Relaxed structures: P-3m1 TiSe2(0001) on C2/m BaBiO3(001)

6 cells of TiSe2(0001) on 2 of BaBiO3(001), with [1-100] along [010]; the film is strained by −0.1% and −0.2% in the plane and +0.9% along its normal. The learned potential PET-MAD placed the film on the substrate, for up to three pairs of terminations. DFT then relaxed up to 6 Å on each side of the interface, with the rest of the substrate held and the rest of the film rigid, and the same atoms of each slab alone.

The interface (20 Ba, 20 Bi, 60 O, 24 Se and 12 Ti atoms), relaxed in r2SCAN+rVV10:
136
Lattice="3.0682 5.3104 0 -9.1913 5.3104 0 0 0 50.4" pbc="T T F"
Bi -5.901 6.879 7.144
O -4.17 5.946 7.698
O -0.716 0.741 7.811
Ba -0.227 3.378 8.205
Ba -2.462 8.425 8.227
O -5.448 8.48 8.388
O -2.85 3.328 8.52
O -6.971 5.787 8.54
O -1.29 5.941 8.48
Bi -5.906 10.453 9.321
Bi -2.916 5.165 9.43
O 1.499 4.32 10.166
O -4.651 4.532 10.435
O -0.059 1.663 10.458
Ba 0.21 6.836 10.524
O -3.141 7.017 10.453
Ba -5.922 6.991 10.732
O -4.804 9.725 10.927
O -1.658 4.422 10.99
Bi 0.149 3.403 11.888
Bi -2.873 8.735 11.94
O -4.151 2.398 12.876
O -7.212 7.708 12.876
Ba -9.049 5.228 13.231
Ba -2.919 5.228 13.231
O -1.187 2.403 13.451
O -5.736 5.138 13.451
O 0.394 5.138 13.451
O -4.248 7.713 13.451
Bi -2.917 1.686 14.456
Bi -5.979 6.996 14.456
O -3.16 3.543 15.461
O -7.709 6.278 15.461
O -1.579 6.278 15.461
O -6.221 8.854 15.461
Ba -5.977 3.453 15.681
Ba 0.153 3.453 15.681
O -1.684 0.973 16.037
O -4.745 6.283 16.037
Bi -9.066 5.238 16.982
Bi -2.936 5.238 16.982
O -7.256 4.192 17.927
O -1.126 4.192 17.927
Ba -2.963 1.712 18.283
Ba -6.025 7.022 18.283
O 0.35 1.622 18.503
O -4.292 4.197 18.503
O 1.837 4.197 18.503
O -2.712 6.933 18.503
Bi -6.023 3.48 19.508
Bi 0.107 3.48 19.508
O -1.624 2.762 20.513
O -6.266 5.337 20.513
O -0.136 5.337 20.513
O -4.685 8.073 20.513
Ba -9.082 5.248 20.733
Ba -2.953 5.248 20.733
O -4.789 2.767 21.089
O 1.34 2.767 21.089
Bi -2.98 1.722 22.034
Bi -6.042 7.032 22.034
O -1.171 0.676 22.979
O -4.232 5.987 22.979
Ba -6.069 3.506 23.335
Ba 0.061 3.506 23.335
O -2.756 3.417 23.555
O -7.398 5.992 23.555
O -1.268 5.992 23.555
O -5.818 8.727 23.555
Bi -9.128 5.274 24.56
Bi -2.999 5.274 24.56
O -0.18 1.821 25.565
O -4.729 4.557 25.565
O 1.401 4.557 25.565
O -3.241 7.132 25.565
Ba -2.997 1.732 25.785
Ba -6.058 7.042 25.785
O -7.895 4.561 26.141
O -1.765 4.561 26.141
Bi 0.018 3.532 27.087
Bi -6.113 3.578 27.084
O -7.386 7.995 28.02
O -4.145 2.734 28.065
O -5.919 5.413 28.248
Ba -3.067 5.399 28.264
O -1.24 2.392 28.432
O 0.021 5.281 28.379
Ba 2.996 5.287 28.474
O -4.394 7.872 28.541
Bi -6.102 7.08 29.535
Bi -3.036 1.851 29.598
O -7.737 6.253 30.431
O -2.569 3.83 30.479
O -1.959 6.857 30.489
O -6.178 8.829 30.583
Ba 0.288 3.402 30.843
O -4.776 5.9 30.848
O 1.133 6.095 30.873
Ba -6.689 3.887 31.02
Bi -2.948 5.465 31.751
Se -0.838 1.995 34.17
Se -3.942 3.708 34.218
Se -6.969 5.544 34.186
Se -0.804 5.519 34.212
Se -3.915 7.318 34.215
Se -6.956 9.087 34.176
Ti -1.85 3.733 35.731
Ti -4.947 5.51 35.742
Ti 1.226 5.529 35.742
Ti -7.982 7.325 35.725
Ti -1.874 7.257 35.777
Ti -4.943 9.095 35.753
Se 0.182 3.757 37.248
Se -5.954 7.299 37.244
Se -2.88 1.977 37.256
Se -5.961 3.75 37.26
Se -9.008 5.542 37.254
Se -2.899 5.501 37.25
Se -0.846 1.982 40.303
Se -3.909 3.752 40.303
Se -6.973 5.522 40.303
Se -0.843 5.522 40.303
Se -3.907 7.292 40.303
Se -6.971 9.062 40.303
Ti -1.87 3.74 41.826
Ti -4.934 5.51 41.826
Ti 1.196 5.51 41.826
Ti -7.998 7.28 41.826
Ti -1.868 7.28 41.826
Ti -4.932 9.05 41.826
Se -2.89 1.98 43.346
Se -5.954 3.75 43.346
Se 0.176 3.75 43.346
Se -9.018 5.52 43.346
Se -2.888 5.52 43.346
Se -5.952 7.29 43.346

The strained slab of P-3m1 TiSe2(0001) alone (24 Se and 12 Ti atoms), relaxed in r2SCAN+rVV10:
36
Lattice="3.0682 5.3104 0 -9.1913 5.3104 0 0 0 22.4" pbc="T T F"
Se -0.832 1.994 6.558
Se -3.896 3.764 6.558
Se -6.96 5.535 6.558
Se -0.829 5.534 6.558
Se -3.893 7.304 6.558
Se -6.957 9.075 6.558
Ti -1.859 3.777 8.084
Ti -4.922 5.547 8.084
Ti 1.204 5.549 8.084
Ti -7.986 7.317 8.084
Ti -1.86 7.319 8.083
Ti -4.923 9.089 8.084
Se -2.875 1.999 9.603
Se -5.939 3.769 9.604
Se 0.19 3.769 9.604
Se -9.003 5.539 9.604
Se -2.874 5.539 9.603
Se -5.938 7.309 9.604
Se -0.83 2.005 12.67
Se -3.894 3.775 12.67
Se -6.958 5.545 12.67
Se -0.828 5.545 12.67
Se -3.892 7.315 12.67
Se -6.955 9.085 12.67
Ti -1.855 3.763 14.193
Ti -4.919 5.533 14.193
Ti 1.211 5.533 14.193
Ti -7.982 7.303 14.193
Ti -1.853 7.303 14.193
Ti -4.916 9.073 14.193
Se -2.875 2.003 15.713
Se -5.939 3.773 15.713
Se 0.191 3.773 15.713
Se -9.002 5.543 15.713
Se -2.873 5.543 15.713
Se -5.936 7.313 15.713
